Relaxed surfaces of NdBi2CuCl2O4 (I-4m2)

Miller indices refer to the conventional cell with roughly a = 3.9 Å, c = 23.1 Å. A slab's termination, or an adsorbate's site, needn't be the most stable one. Unless it was free, the lattice is the bulk crystal's, which may come from another functional.

A (001) slab (4 Bi, 4 Cl, 2 Cu, 2 Nd and 8 O atoms), relaxed in r2SCAN:
20
Lattice="5.5421 0 0 0 5.5421 0 0 0 27.2124" pbc="T T F"
Cu 1.386 1.386 8.776
Cl 5.443 2.869 8.931
Cl 2.87 5.444 8.931
Bi 2.777 2.776 11.049
Bi 5.536 5.537 11.049
O 1.386 1.386 12.132
O 4.157 1.386 12.122
O 1.386 4.157 12.123
O 4.157 4.157 12.146
Nd 2.768 0 13.606
Nd 0.003 2.771 13.606
O 1.386 1.386 15.09
O 4.157 1.386 15.066
O 1.386 4.157 15.081
O 4.157 4.157 15.091
Bi 5.536 0.005 16.164
Bi 2.777 2.766 16.164
Cl 2.87 0.098 18.282
Cl 5.443 2.673 18.282
Cu 1.386 4.157 18.437

A (001) slab with CO added as an adsorbate (8 Bi, 1 C, 8 Cl, 4 Cu, 4 Nd and 17 O atoms), relaxed in r2SCAN with the first 22 atoms held:
42
Lattice="5.5421 5.5421 0 -5.5421 5.5421 0 0 0 27.2124" pbc="T T F"
Cu 1.386 1.386 7.526
Cu 1.386 6.928 7.526
Cl -0.099 2.869 7.681
Cl -2.672 5.444 7.681
Cl 2.87 5.444 7.681
Cl -0.099 8.412 7.681
Bi -2.765 2.776 9.799
Bi 2.777 2.776 9.799
Bi -0.006 5.537 9.799
Bi 5.536 5.537 9.799
O -1.386 1.386 10.872
O 1.386 1.386 10.882
O -4.157 4.157 10.873
O -1.386 4.157 10.896
O 1.386 4.157 10.873
O 4.157 4.157 10.896
O -1.386 6.928 10.872
O 1.386 6.928 10.882
Nd 0.003 2.771 12.356
Nd -2.774 5.542 12.356
Nd 2.768 5.542 12.356
Nd 0.003 8.313 12.356
O -1.389 1.389 13.821
O -4.159 4.159 13.845
O -1.394 4.153 13.84
O 1.385 4.157 13.819
O -4.163 6.92 13.832
O -1.385 6.927 13.818
O 1.389 6.936 13.839
O -1.377 9.705 13.833
Bi -2.769 2.769 14.908
Bi 0.014 5.526 14.933
Bi 5.529 5.554 14.91
Bi -2.764 8.307 14.905
Cl 0.092 2.904 16.817
Cl 2.644 5.453 16.815
Cl -2.7 5.666 17.111
Cl -0.129 8.241 17.109
Cu 1.358 9.722 17.217
Cu 1.82 3.725 18.002
C 2.486 3.051 19.517
O -2.622 8.142 20.462

A (001) slab (8 Bi, 8 Cl, 4 Cu, 4 Nd and 16 O atoms), relaxed in r2SCAN with the first 22 atoms held:
40
Lattice="5.5421 5.5421 0 -5.5421 5.5421 0 0 0 27.2124" pbc="T T F"
Cu 1.386 1.386 7.526
Cu 1.386 6.928 7.526
Cl -0.099 2.869 7.681
Cl -2.672 5.444 7.681
Cl 2.87 5.444 7.681
Cl -0.099 8.412 7.681
Bi -2.765 2.776 9.799
Bi 2.777 2.776 9.799
Bi -0.006 5.537 9.799
Bi 5.536 5.537 9.799
O -1.386 1.386 10.872
O 1.386 1.386 10.882
O -4.157 4.157 10.873
O -1.386 4.157 10.896
O 1.386 4.157 10.873
O 4.157 4.157 10.896
O -1.386 6.928 10.872
O 1.386 6.928 10.882
Nd 0.003 2.771 12.356
Nd -2.774 5.542 12.356
Nd 2.768 5.542 12.356
Nd 0.003 8.313 12.356
O -1.385 1.385 13.815
O 1.386 1.385 13.84
O -4.156 4.156 13.83
O -1.385 4.156 13.841
O 1.386 4.156 13.83
O 4.157 4.156 13.84
O -1.385 6.927 13.816
O 1.386 6.927 13.84
Bi -2.765 2.766 14.913
Bi -0.004 5.545 14.914
Bi 5.536 5.547 14.913
Bi -2.764 8.307 14.913
Cl -0.097 2.672 17.03
Cl -2.671 5.642 17.031
Cl 2.871 5.641 17.031
Cl -0.099 8.217 17.029
Cu -4.155 4.157 17.185
Cu 1.39 4.153 17.188

A (001) slab (8 Bi, 8 Cl, 4 Cu, 4 Nd and 16 O atoms), relaxed in HSE06+D4 with the first 22 atoms held:
40
Lattice="5.5421 5.5421 0 -5.5421 5.5421 0 0 0 27.2124" pbc="T T F"
Cu 1.386 1.386 7.526
Cu 1.386 6.928 7.526
Cl -0.099 2.869 7.681
Cl -2.672 5.444 7.681
Cl 2.87 5.444 7.681
Cl -0.099 8.412 7.681
Bi -2.765 2.776 9.799
Bi 2.777 2.776 9.799
Bi -0.006 5.537 9.799
Bi 5.536 5.537 9.799
O -1.386 1.386 10.872
O 1.386 1.386 10.882
O -4.157 4.157 10.873
O -1.386 4.157 10.896
O 1.386 4.157 10.873
O 4.157 4.157 10.896
O -1.386 6.928 10.872
O 1.386 6.928 10.882
Nd 0.003 2.771 12.356
Nd -2.774 5.542 12.356
Nd 2.768 5.542 12.356
Nd 0.003 8.313 12.356
O -1.386 1.386 13.799
O 1.386 1.386 13.815
O -4.157 4.157 13.809
O -1.386 4.157 13.816
O 1.386 4.157 13.809
O 4.157 4.157 13.816
O -1.386 6.928 13.799
O 1.386 6.928 13.815
Bi -0.007 0.006 14.869
Bi -2.764 2.765 14.869
Bi -0.007 5.548 14.869
Bi -2.764 8.307 14.869
Cl -0.1 2.672 16.937
Cl -2.672 5.641 16.937
Cl 2.871 5.641 16.937
Cl -0.1 8.214 16.937
Cu -4.157 4.157 17.204
Cu 1.386 4.157 17.204

A (001) slab with CO added as an adsorbate (8 Bi, 1 C, 8 Cl, 4 Cu, 4 Nd and 17 O atoms), relaxed in HSE06+D4 with the first 22 atoms held:
42
Lattice="5.5421 5.5421 0 -5.5421 5.5421 0 0 0 27.2124" pbc="T T F"
Cu 1.386 1.386 7.526
Cu 1.386 6.928 7.526
Cl -0.099 2.869 7.681
Cl -2.672 5.444 7.681
Cl 2.87 5.444 7.681
Cl -0.099 8.412 7.681
Bi -2.765 2.776 9.799
Bi 2.777 2.776 9.799
Bi -0.006 5.537 9.799
Bi 5.536 5.537 9.799
O -1.386 1.386 10.872
O 1.386 1.386 10.882
O -4.157 4.157 10.873
O -1.386 4.157 10.896
O 1.386 4.157 10.873
O 4.157 4.157 10.896
O -1.386 6.928 10.872
O 1.386 6.928 10.882
Nd 0.003 2.771 12.356
Nd -2.774 5.542 12.356
Nd 2.768 5.542 12.356
Nd 0.003 8.313 12.356
O -1.388 1.389 13.802
O 1.378 1.378 13.811
O -4.16 4.16 13.829
O -1.394 4.152 13.817
O 1.385 4.157 13.798
O 4.164 4.164 13.812
O -1.386 6.929 13.802
O 1.391 6.937 13.816
Bi -0.018 0.017 14.868
Bi -2.767 2.767 14.863
Bi 0.017 5.524 14.893
Bi -2.763 8.306 14.859
Cl 0.056 2.891 16.734
Cl 2.656 5.489 16.735
Cl -2.697 5.674 17.03
Cl -0.133 8.24 17.032
Cu -4.181 4.182 17.233
Cu 1.828 3.719 17.866
C 2.566 2.967 19.356
O -2.509 8.03 20.26
